Relaxed structures from a DFT study of the Σ41 (540)[001] symmetric tilt grain boundary in CsCl-type IrAl

They can include metastable forms and reference structures, such as a clean host or a free molecule. Learned potentials proposed many of the starting structures, and made any amorphous part.

One form of the boundary (72 Al and 72 Ir atoms), relaxed in r2SCAN:
144
Lattice="2.9936 0 0 0 19.1684 0 0 0 34.351" pbc="T T T"
Ir 1.497 12.985 0.093
Al 0 15.084 0.321
Ir 1.497 17.186 0.451
Al 0 0.123 0.564
Ir 1.497 2.22 0.69
Al 0 4.32 0.855
Ir 1.497 6.405 1.148
Al 0 8.539 1.533
Ir 1.497 10.682 1.883
Al 0 12.775 2.203
Ir 1.497 14.875 2.428
Al 0 16.961 2.595
Ir 1.497 19.056 2.678
Al 0 1.984 2.811
Ir 1.497 4.084 2.979
Al 0 6.213 3.232
Ir 1.497 8.31 3.595
Al 0 10.432 3.943
Ir 1.497 12.583 4.296
Al 0 14.646 4.641
Ir 1.497 16.739 4.719
Al 0 18.815 4.837
Ir 1.497 1.734 4.908
Al 0 3.866 5.067
Ir 1.497 5.982 5.285
Al 0 8.135 5.774
Ir 1.497 10.269 5.996
Al 0 12.339 6.456
Ir 1.497 14.364 6.816
Al 0 16.458 6.944
Al 0 1.533 7.039
Ir 1.497 18.584 6.984
Ir 1.497 3.613 7.093
Al 0 5.848 7.313
Ir 1.497 7.931 7.828
Al 0 10.097 8.043
Al 0 13.871 9.128
Ir 1.497 16.257 9.118
Al 0 18.387 9.136
Ir 1.497 1.379 9.159
Al 0 3.507 9.169
Ir 1.497 5.514 9.213
Ir 1.497 11.69 9.776
Al 0 9.652 10.514
Ir 1.497 7.666 10.786
Al 0 5.625 11.153
Al 0 1.397 11.272
Ir 1.497 3.479 11.265
Al 0 16.312 11.302
Ir 1.497 18.453 11.296
Ir 1.497 14.247 11.434
Al 0 12.13 11.864
Ir 1.497 10.034 12.522
Al 0 7.927 12.786
Ir 1.497 5.778 13.17
Al 0 3.665 13.311
Ir 1.497 1.534 13.407
Ir 1.497 16.515 13.547
Al 0 18.602 13.452
Al 0 14.42 13.654
Ir 1.497 12.396 14.07
Al 0 10.265 14.55
Ir 1.497 8.104 14.904
Al 0 6.004 15.201
Ir 1.497 3.861 15.392
Al 0 1.753 15.513
Ir 1.497 18.815 15.612
Al 0 16.716 15.704
Ir 1.497 14.654 15.912
Al 0 12.543 16.187
Ir 1.497 10.426 16.637
Al 0 8.324 16.964
Ir 1.497 6.183 17.269
Al 0 4.084 17.496
Ir 1.497 1.982 17.627
Al 0 19.045 17.74
Ir 1.497 16.949 17.866
Al 0 14.849 18.031
Ir 1.497 12.764 18.324
Al 0 10.629 18.708
Ir 1.497 8.486 19.058
Al 0 6.393 19.379
Ir 1.497 4.294 19.604
Al 0 2.208 19.77
Ir 1.497 0.112 19.853
Al 0 17.184 19.986
Ir 1.497 15.085 20.154
Al 0 12.956 20.407
Ir 1.497 10.859 20.77
Al 0 8.736 21.118
Ir 1.497 6.585 21.471
Al 0 4.522 21.817
Ir 1.497 2.429 21.895
Al 0 0.354 22.013
Ir 1.497 17.435 22.084
Al 0 15.302 22.243
Ir 1.497 13.186 22.46
Al 0 11.034 22.949
Ir 1.497 8.9 23.172
Al 0 6.83 23.632
Ir 1.497 4.804 23.992
Al 0 2.71 24.12
Ir 1.497 0.585 24.16
Al 0 17.636 24.214
Ir 1.497 15.555 24.269
Al 0 13.32 24.488
Ir 1.497 11.237 25.003
Al 0 9.071 25.218
Al 0 0.781 26.312
Ir 1.497 2.912 26.293
Al 0 5.297 26.304
Al 0 15.662 26.345
Ir 1.497 17.79 26.335
Ir 1.497 13.654 26.388
Ir 1.497 7.479 26.952
Al 0 9.516 27.69
Ir 1.497 11.503 27.962
Al 0 13.544 28.328
Ir 1.497 15.689 28.441
Al 0 17.771 28.447
Ir 1.497 0.716 28.471
Al 0 2.856 28.477
Ir 1.497 4.921 28.609
Al 0 7.038 29.04
Ir 1.497 9.135 29.697
Al 0 11.242 29.962
Ir 1.497 13.39 30.345
Al 0 15.504 30.486
Al 0 0.566 30.627
Ir 1.497 17.635 30.583
Ir 1.497 2.653 30.722
Al 0 4.748 30.83
Ir 1.497 6.772 31.245
Al 0 8.904 31.725
Ir 1.497 11.064 32.08
Al 0 13.164 32.376
Ir 1.497 15.307 32.567
Al 0 17.416 32.688
Ir 1.497 0.353 32.788
Al 0 2.452 32.88
Ir 1.497 4.514 33.088
Al 0 6.625 33.363
Ir 1.497 8.742 33.813
Al 0 10.845 34.14

One form of the boundary (70 Al and 70 Ir atoms), relaxed in r2SCAN:
140
Lattice="2.9936 0 0 0 19.1684 0 0 0 33.4641" pbc="T T T"
Ir 1.497 13.176 0.069
Al 0 15.272 0.34
Ir 1.497 17.417 0.506
Al 0 0.382 0.605
Ir 1.497 2.503 0.727
Al 0 4.604 0.874
Ir 1.497 6.667 1.153
Al 0 8.749 1.457
Ir 1.497 10.845 1.84
Al 0 12.94 2.156
Ir 1.497 15.049 2.402
Al 0 17.172 2.576
Ir 1.497 0.142 2.689
Al 0 2.265 2.82
Ir 1.497 4.365 3.014
Al 0 6.455 3.295
Ir 1.497 8.54 3.604
Al 0 10.633 3.958
Ir 1.497 12.727 4.267
Al 0 14.814 4.527
Ir 1.497 16.926 4.637
Al 0 19.056 4.77
Ir 1.497 2.027 4.897
Al 0 4.144 5.111
Ir 1.497 6.217 5.411
Al 0 8.305 5.726
Ir 1.497 10.42 6.057
Al 0 12.497 6.468
Ir 1.497 14.587 6.628
Al 0 16.679 6.783
Ir 1.497 18.799 6.814
Al 0 1.764 6.976
Ir 1.497 3.894 7.171
Al 0 6.024 7.625
Ir 1.497 8.131 7.817
Al 0 10.189 8.217
Ir 1.497 12.189 8.607
Al 0 14.272 8.881
Ir 1.497 16.407 8.907
Al 0 18.547 8.935
Ir 1.497 1.485 8.987
Al 0 3.741 9.199
Ir 1.497 5.824 9.7
Al 0 8.009 9.9
Al 0 1.354 11.048
Al 0 11.654 10.992
Al 0 16.149 11.031
Ir 1.497 18.373 11.047
Ir 1.497 3.379 11.092
Ir 1.497 13.919 11.074
Ir 1.497 9.56 11.745
Al 0 7.502 12.385
Ir 1.497 5.526 12.671
Al 0 3.482 13.026
Ir 1.497 1.33 13.134
Al 0 18.391 13.136
Al 0 14.092 13.226
Ir 1.497 16.255 13.171
Ir 1.497 12.028 13.533
Al 0 9.95 13.83
Ir 1.497 7.881 14.426
Al 0 5.785 14.673
Ir 1.497 3.652 15.042
Al 0 1.526 15.167
Al 0 16.438 15.314
Ir 1.497 18.552 15.26
Ir 1.497 14.353 15.47
Al 0 12.253 15.66
Ir 1.497 10.204 16.078
Al 0 8.11 16.468
Ir 1.497 5.993 16.801
Al 0 3.896 17.072
Ir 1.497 1.751 17.238
Al 0 18.787 17.337
Ir 1.497 16.665 17.46
Al 0 14.564 17.606
Ir 1.497 12.501 17.885
Al 0 10.42 18.189
Ir 1.497 8.323 18.573
Al 0 6.228 18.888
Ir 1.497 4.119 19.134
Al 0 1.996 19.308
Ir 1.497 19.026 19.421
Al 0 16.904 19.552
Ir 1.497 14.803 19.746
Al 0 12.714 20.027
Ir 1.497 10.629 20.336
Al 0 8.535 20.69
Ir 1.497 6.441 20.999
Al 0 4.354 21.259
Ir 1.497 2.243 21.369
Al 0 0.113 21.503
Ir 1.497 17.141 21.629
Al 0 15.024 21.843
Ir 1.497 12.952 22.143
Al 0 10.864 22.458
Ir 1.497 8.749 22.789
Al 0 6.671 23.2
Ir 1.497 4.581 23.36
Ir 1.497 0.37 23.546
Al 0 2.489 23.515
Al 0 17.405 23.708
Ir 1.497 15.275 23.903
Al 0 13.145 24.357
Ir 1.497 11.038 24.549
Al 0 8.98 24.949
Ir 1.497 6.979 25.339
Ir 1.497 2.761 25.639
Al 0 4.897 25.613
Al 0 0.622 25.667
Ir 1.497 17.684 25.719
Al 0 15.427 25.931
Ir 1.497 13.344 26.432
Al 0 11.159 26.632
Al 0 7.515 27.724
Ir 1.497 0.795 27.779
Al 0 3.02 27.763
Ir 1.497 5.25 27.806
Ir 1.497 15.789 27.824
Al 0 17.814 27.78
Ir 1.497 9.608 28.477
Al 0 11.666 29.117
Ir 1.497 13.642 29.403
Al 0 15.686 29.758
Al 0 0.777 29.869
Ir 1.497 2.913 29.903
Ir 1.497 17.839 29.866
Al 0 5.077 29.958
Ir 1.497 7.14 30.265
Al 0 9.219 30.562
Ir 1.497 11.288 31.158
Al 0 13.384 31.405
Ir 1.497 15.517 31.774
Al 0 17.642 31.899
Ir 1.497 0.616 31.992
Al 0 2.731 32.046
Ir 1.497 4.815 32.202
Al 0 6.915 32.392
Ir 1.497 8.965 32.81
Al 0 11.059 33.2

One form of the boundary (70 Al and 70 Ir atoms), relaxed in r2SCAN:
140
Lattice="2.9936 0 0 0 19.1684 0 0 0 33.5361" pbc="T T T"
Al 1.497 1.07 0.225
Ir 0 3.175 0.565
Al 1.497 5.248 0.832
Ir 0 7.359 0.976
Al 1.497 9.498 1.079
Ir 0 11.638 1.183
Al 1.497 13.751 1.332
Ir 0 15.831 1.58
Al 1.497 17.953 1.936
Ir 0 0.879 2.354
Al 1.497 2.938 2.753
Ir 0 5.036 2.945
Al 1.497 7.137 3.091
Ir 0 9.267 3.147
Al 1.497 11.392 3.257
Ir 0 13.513 3.42
Al 1.497 15.651 3.679
Ir 0 17.723 4.019
Al 1.497 0.658 4.55
Ir 0 2.756 4.897
Al 1.497 4.794 5.154
Ir 0 6.921 5.202
Al 1.497 9.032 5.258
Ir 0 11.154 5.321
Al 1.497 13.313 5.456
Ir 0 15.405 5.726
Al 1.497 17.541 6.155
Ir 0 0.456 6.655
Al 1.497 2.418 7.316
Ir 0 4.561 7.344
Al 1.497 6.705 7.351
Ir 0 8.88 7.369
Al 1.497 11.009 7.39
Ir 0 13.13 7.476
Al 1.497 15.242 7.818
Ir 0 17.207 8.146
Al 1.497 0.052 9.163
Al 1.497 4.399 9.524
Ir 0 6.689 9.482
Al 1.497 8.819 9.471
Ir 0 10.968 9.463
Al 1.497 13.063 9.451
Ir 0 2.181 9.706
Ir 0 17.414 10.726
Al 1.497 15.417 10.99
Ir 0 13.265 11.404
Al 1.497 11.119 11.531
Al 1.497 6.819 11.614
Ir 0 8.972 11.572
Ir 0 4.712 11.692
Al 1.497 2.531 11.827
Ir 0 0.544 12.4
Al 1.497 17.665 12.731
Ir 0 15.551 13.144
Al 1.497 13.463 13.435
Ir 0 11.306 13.593
Al 1.497 9.181 13.671
Al 1.497 4.948 13.841
Ir 0 7.068 13.756
Ir 0 2.906 14.103
Al 1.497 0.798 14.418
Ir 0 17.867 14.888
Al 1.497 15.796 15.213
Ir 0 13.673 15.488
Al 1.497 11.558 15.663
Ir 0 9.43 15.776
Al 1.497 7.304 15.852
Ir 0 5.204 16.007
Al 1.497 3.097 16.218
Ir 0 1.026 16.582
Al 1.497 18.098 16.993
Ir 0 15.994 17.333
Al 1.497 13.92 17.6
Ir 0 11.81 17.744
Al 1.497 9.67 17.847
Ir 0 7.531 17.951
Al 1.497 5.418 18.1
Ir 0 3.338 18.348
Al 1.497 1.216 18.704
Ir 0 18.289 19.122
Al 1.497 16.231 19.521
Ir 0 14.133 19.713
Ir 0 9.902 19.915
Al 1.497 12.031 19.859
Al 1.497 7.776 20.025
Ir 0 5.656 20.188
Al 1.497 3.518 20.447
Ir 0 1.445 20.787
Al 1.497 18.51 21.318
Ir 0 16.412 21.665
Al 1.497 14.374 21.922
Al 1.497 10.136 22.026
Ir 0 12.247 21.97
Ir 0 8.015 22.089
Al 1.497 5.855 22.224
Ir 0 3.763 22.495
Al 1.497 1.627 22.924
Ir 0 18.712 23.423
Ir 0 10.289 24.137
Al 1.497 12.463 24.119
Ir 0 14.607 24.112
Al 1.497 16.75 24.084
Ir 0 6.038 24.244
Al 1.497 8.16 24.158
Al 1.497 3.927 24.586
Ir 0 1.961 24.914
Al 1.497 19.117 25.931
Al 1.497 6.105 26.219
Ir 0 8.2 26.231
Al 1.497 10.349 26.239
Ir 0 12.48 26.25
Al 1.497 14.77 26.292
Ir 0 16.988 26.474
Ir 0 1.754 27.494
Al 1.497 3.752 27.758
Ir 0 5.904 28.172
Al 1.497 8.05 28.299
Ir 0 10.196 28.34
Al 1.497 12.349 28.382
Ir 0 14.456 28.46
Al 1.497 16.637 28.595
Ir 0 18.625 29.168
Al 1.497 1.503 29.499
Ir 0 3.617 29.912
Al 1.497 5.706 30.203
Ir 0 7.862 30.361
Al 1.497 9.988 30.439
Ir 0 12.1 30.524
Al 1.497 14.22 30.609
Ir 0 16.262 30.872
Al 1.497 18.37 31.186
Ir 0 1.301 31.656
Al 1.497 3.372 31.981
Ir 0 5.495 32.256
Al 1.497 7.61 32.431
Ir 0 9.738 32.544
Al 1.497 11.865 32.62
Ir 0 13.965 32.775
Al 1.497 16.071 32.986
Ir 0 18.142 33.35

The cleaved cell (72 Al and 72 Ir atoms), relaxed in r2SCAN with forces of up to 0.11 eV/Å left:
144
Lattice="2.9936 0 0 0 19.1684 0 0 0 47.351" pbc="T T F"
Al 0 3.078 6.88
Ir 1.497 5.092 6.924
Ir 1.497 1.04 7.313
Al 0 18.098 7.295
Al 0 13.911 7.715
Ir 1.497 16.031 7.731
Al 0 9.735 8.157
Ir 1.497 11.842 8.176
Ir 1.497 7.683 8.61
Al 0 5.591 8.8
Ir 1.497 3.409 9.153
Al 0 1.305 9.284
Ir 1.497 18.369 9.589
Al 0 16.258 9.697
Ir 1.497 14.16 10.017
Al 0 12.04 10.14
Ir 1.497 9.938 10.475
Al 0 7.841 10.602
Ir 1.497 5.723 10.987
Al 0 3.641 11.175
Ir 1.497 1.548 11.442
Al 0 18.605 11.61
Ir 1.497 16.497 11.86
Al 0 14.378 12.029
Ir 1.497 12.262 12.302
Al 0 10.151 12.506
Ir 1.497 8.047 12.8
Al 0 5.959 13.045
Ir 1.497 3.862 13.333
Al 0 1.773 13.525
Ir 1.497 18.843 13.742
Al 0 16.726 13.913
Ir 1.497 14.609 14.143
Al 0 12.487 14.356
Ir 1.497 10.374 14.642
Al 0 8.275 14.884
Ir 1.497 6.177 15.18
Al 0 4.09 15.441
Ir 1.497 2.004 15.654
Al 0 19.077 15.837
Ir 1.497 16.96 16.011
Al 0 14.837 16.206
Ir 1.497 12.717 16.442
Al 0 10.604 16.738
Ir 1.497 8.496 17.004
Al 0 6.397 17.3
Ir 1.497 4.313 17.57
Al 0 2.237 17.804
Ir 1.497 0.142 17.929
Al 0 17.201 18.098
Ir 1.497 15.067 18.267
Al 0 12.935 18.514
Ir 1.497 10.843 18.816
Al 0 8.74 19.108
Ir 1.497 6.621 19.4
Al 0 4.543 19.781
Ir 1.497 2.462 19.926
Al 0 0.387 20.091
Ir 1.497 17.447 20.148
Al 0 15.317 20.34
Ir 1.497 13.181 20.552
Al 0 11.032 21.015
Ir 1.497 8.915 21.186
Al 0 6.85 21.553
Ir 1.497 4.85 21.92
Ir 1.497 0.651 22.225
Al 0 2.78 22.208
Ir 1.497 15.598 22.343
Al 0 17.697 22.278
Al 0 13.318 22.575
Ir 1.497 11.229 23.082
Al 0 9.009 23.26
Al 0 5.418 24.328
Al 0 0.932 24.37
Ir 1.497 3.161 24.418
Al 0 15.736 24.405
Ir 1.497 17.881 24.397
Ir 1.497 13.711 24.451
Ir 1.497 7.506 25.098
Al 0 9.589 25.715
Ir 1.497 11.565 26.026
Al 0 13.609 26.381
Ir 1.497 0.821 26.527
Ir 1.497 15.763 26.491
Al 0 17.865 26.498
Al 0 2.978 26.58
Ir 1.497 5.039 26.89
Al 0 7.123 27.176
Ir 1.497 9.197 27.752
Al 0 11.299 28.013
Ir 1.497 13.443 28.391
Al 0 15.567 28.528
Ir 1.497 17.702 28.633
Al 0 0.638 28.69
Ir 1.497 2.71 28.837
Al 0 4.809 29.009
Ir 1.497 6.865 29.409
Al 0 8.966 29.783
Ir 1.497 11.094 30.123
Al 0 13.202 30.411
Ir 1.497 15.347 30.598
Al 0 17.471 30.725
Ir 1.497 0.407 30.853
Al 0 2.498 30.988
Ir 1.497 4.561 31.226
Al 0 6.645 31.513
Ir 1.497 8.748 31.869
Al 0 10.86 32.185
Ir 1.497 12.985 32.459
Al 0 15.112 32.676
Ir 1.497 17.23 32.815
Al 0 0.175 32.98
Ir 1.497 2.267 33.137
Al 0 4.348 33.372
Ir 1.497 6.436 33.641
Al 0 8.531 33.972
Ir 1.497 10.637 34.254
Al 0 12.758 34.56
Ir 1.497 14.873 34.735
Al 0 17.005 34.939
Ir 1.497 19.111 35.059
Al 0 2.033 35.286
Ir 1.497 4.125 35.473
Al 0 6.207 35.781
Ir 1.497 8.336 36.057
Al 0 10.439 36.412
Ir 1.497 12.524 36.596
Al 0 14.681 36.881
Ir 1.497 16.794 36.958
Al 0 18.88 37.235
Ir 1.497 1.802 37.322
Al 0 3.874 37.644
Ir 1.497 5.971 37.812
Al 0 8.067 38.16
Ir 1.497 10.317 38.528
Ir 1.497 14.51 38.846
Al 0 12.454 38.86
Ir 1.497 18.663 39.214
Al 0 16.571 39.286
Al 0 1.533 39.647
Ir 1.497 3.615 39.622
Al 0 5.607 40.144
Ir 1.497 7.692 40.133
Al 0 9.611 40.471
